Relaxed structures from a DFT study of C on Te's site in free-standing monolayer 2H-MoTe2

They can include metastable forms and reference structures, such as a clean host or a free molecule. Learned potentials proposed many of the starting structures, and made any amorphous part.

A slab (CMo36Te71, charge -1, net moment 1 μB), relaxed in rev-vdW-DF2:
108
Lattice="21.2289 0 0 -10.6145 18.3848 0 0 0 20" pbc="T T F"
Te 0 2.045 7.977
Te 3.541 2.046 8.327
Te 17.687 2.046 8.326
Te -1.773 5.109 8.328
Te 1.773 5.111 8.327
Te -8.846 17.359 8.325
Te 8.846 17.359 8.326
Te 7.079 2.04 8.385
Te 10.614 2.044 8.401
Te 14.15 2.039 8.385
Te 5.31 5.109 8.368
Te 8.845 5.105 8.405
Te 12.383 5.105 8.405
Te 15.919 5.109 8.367
Te -3.536 8.175 8.385
Te 0 8.184 8.355
Te 3.536 8.176 8.386
Te 7.074 8.171 8.405
Te 10.614 8.17 8.408
Te 14.155 8.171 8.404
Te -5.307 11.234 8.4
Te -1.769 11.238 8.395
Te 1.769 11.239 8.395
Te 5.307 11.234 8.4
Te 8.843 11.235 8.403
Te 12.386 11.235 8.403
Te -7.071 14.298 8.38
Te -3.535 14.297 8.394
Te 0 14.299 8.394
Te 3.535 14.297 8.395
Te 7.071 14.297 8.381
Te 10.614 14.294 8.363
Te -5.297 17.358 8.352
Te -1.765 17.362 8.394
Te 1.765 17.362 8.394
Te 5.297 17.358 8.353
Mo 0.001 0.198 10.048
Mo 1.598 2.968 10.049
Mo 3.537 0 10.133
Mo 17.691 0.002 10.133
Mo -1.6 2.966 10.05
Mo 0 6.128 10.136
Mo 10.614 0.001 10.206
Mo 5.292 3.071 10.167
Mo 8.838 3.058 10.208
Mo 12.391 3.057 10.208
Mo 15.937 3.071 10.167
Mo 3.536 6.113 10.168
Mo 7.065 6.121 10.204
Mo 10.614 6.126 10.216
Mo 14.165 6.122 10.204
Mo 17.692 6.112 10.168
Mo -5.299 9.19 10.207
Mo -1.758 9.184 10.191
Mo 1.758 9.184 10.191
Mo 5.298 9.19 10.208
Mo 8.844 9.193 10.215
Mo 12.386 9.192 10.214
Mo -7.074 12.266 10.205
Mo -3.538 12.256 10.206
Mo 0 12.259 10.205
Mo 3.539 12.256 10.206
Mo 7.074 12.266 10.205
Mo 10.614 12.269 10.2
Mo -5.31 15.334 10.188
Mo -1.767 15.32 10.204
Mo 1.767 15.32 10.204
Mo 5.311 15.334 10.188
Mo 8.858 15.327 10.163
Mo 12.371 15.327 10.163
Mo -3.551 18.379 10.189
Mo 3.551 18.379 10.189
C 0 2.043 10.872
Te 3.413 2.052 11.913
Te 17.814 2.052 11.914
Te -1.716 4.995 11.915
Te 1.716 4.995 11.915
Te -8.917 17.462 11.911
Te 8.917 17.462 11.91
Te 7.036 2.039 11.996
Te 10.615 2.041 12.016
Te 14.193 2.04 11.996
Te 5.276 5.088 11.997
Te 8.834 5.1 12.017
Te 12.395 5.101 12.016
Te 15.953 5.089 11.997
Te -3.517 8.138 11.997
Te 0 8.126 11.99
Te 3.516 8.138 11.998
Te 7.065 8.164 12.016
Te 10.615 8.172 12.023
Te 14.164 8.164 12.016
Te -5.307 11.237 12.015
Te -1.767 11.223 12.008
Te 1.767 11.223 12.008
Te 5.307 11.237 12.015
Te 8.846 11.249 12.014
Te 12.383 11.249 12.013
Te -7.095 14.335 11.994
Te -3.549 14.308 12.005
Te 0 14.3 12.015
Te 3.549 14.309 12.006
Te 7.095 14.335 11.995
Te 10.614 14.334 11.992
Te -5.347 17.385 11.987
Te -1.782 17.368 12.007
Te 1.782 17.368 12.007
Te 5.347 17.386 11.987

A slab (CMo36Te71, charge -2), relaxed in rev-vdW-DF2:
108
Lattice="21.2289 0 0 -10.6145 18.3848 0 0 0 20" pbc="T T F"
Te 0 2.045 7.962
Te 3.533 2.056 8.347
Te 17.696 2.057 8.35
Te -1.78 5.096 8.349
Te 1.778 5.097 8.347
Te -8.861 17.362 8.349
Te 7.076 2.037 8.4
Te 10.614 2.039 8.419
Te 14.153 2.037 8.401
Te 5.314 5.111 8.382
Te 8.846 5.102 8.423
Te 12.383 5.101 8.424
Te 15.915 5.11 8.384
Te -3.535 8.173 8.401
Te -0.001 8.17 8.374
Te 3.533 8.174 8.4
Te 7.072 8.173 8.423
Te 10.614 8.17 8.429
Te 14.156 8.173 8.425
Te -5.306 11.236 8.42
Te -1.769 11.236 8.415
Te 1.767 11.236 8.414
Te 5.305 11.236 8.419
Te 8.841 11.237 8.424
Te 12.387 11.237 8.424
Te -7.073 14.302 8.4
Te -3.537 14.299 8.415
Te 0 14.299 8.414
Te 3.536 14.299 8.415
Te 7.072 14.302 8.4
Te 10.614 14.292 8.383
Te -5.309 17.363 8.374
Te -1.769 17.361 8.414
Te 1.769 17.361 8.415
Te 5.309 17.364 8.375
Te 8.861 17.362 8.35
Mo 0.001 0.242 10.073
Mo -1.563 2.947 10.072
Mo 1.565 2.948 10.071
Mo 3.529 0.006 10.152
Mo 17.7 0.006 10.154
Mo 5.307 3.081 10.185
Mo 8.838 3.052 10.224
Mo 12.391 3.051 10.225
Mo 15.921 3.081 10.187
Mo 0 6.118 10.152
Mo 3.552 6.12 10.185
Mo 7.067 6.123 10.219
Mo 10.614 6.124 10.233
Mo 14.162 6.122 10.221
Mo 17.675 6.12 10.188
Mo -5.294 9.192 10.226
Mo -1.757 9.181 10.209
Mo 1.756 9.181 10.208
Mo 5.293 9.192 10.224
Mo 8.842 9.194 10.232
Mo 12.386 9.194 10.233
Mo -7.07 12.269 10.225
Mo -3.538 12.257 10.225
Mo 0 12.258 10.223
Mo 3.537 12.257 10.225
Mo 7.069 12.269 10.225
Mo 10.614 12.267 10.221
Mo -5.312 15.337 10.208
Mo -1.768 15.319 10.223
Mo 1.767 15.319 10.223
Mo 5.311 15.337 10.209
Mo 8.86 15.311 10.187
Mo 12.368 15.311 10.187
Mo -3.554 18.379 10.207
Mo -0.001 18.382 10.225
Mo 3.554 18.379 10.209
C 0.002 2.046 10.957
Te 3.41 2.066 11.929
Te 17.819 2.066 11.93
Te -1.725 4.985 11.93
Te 1.725 4.985 11.929
Te -8.929 17.464 11.929
Te 8.93 17.463 11.93
Te 7.034 2.039 12.015
Te 10.614 2.038 12.033
Te 14.194 2.038 12.017
Te 5.281 5.091 12.015
Te 8.833 5.098 12.031
Te 12.394 5.097 12.031
Te 15.947 5.092 12.018
Te -3.515 8.137 12.018
Te 0 8.113 12.005
Te 3.514 8.137 12.016
Te 7.063 8.165 12.031
Te 10.614 8.17 12.038
Te 14.165 8.165 12.032
Te -5.305 11.237 12.033
Te -1.766 11.219 12.024
Te 1.765 11.219 12.024
Te 5.304 11.236 12.032
Te 8.843 11.249 12.031
Te 12.384 11.249 12.031
Te -7.094 14.337 12.017
Te -3.551 14.31 12.024
Te -0.001 14.299 12.033
Te 3.55 14.309 12.024
Te 7.094 14.337 12.017
Te 10.614 14.329 12.017
Te -5.358 17.393 12.004
Te -1.785 17.367 12.024
Te 1.784 17.367 12.024
Te 5.358 17.392 12.006
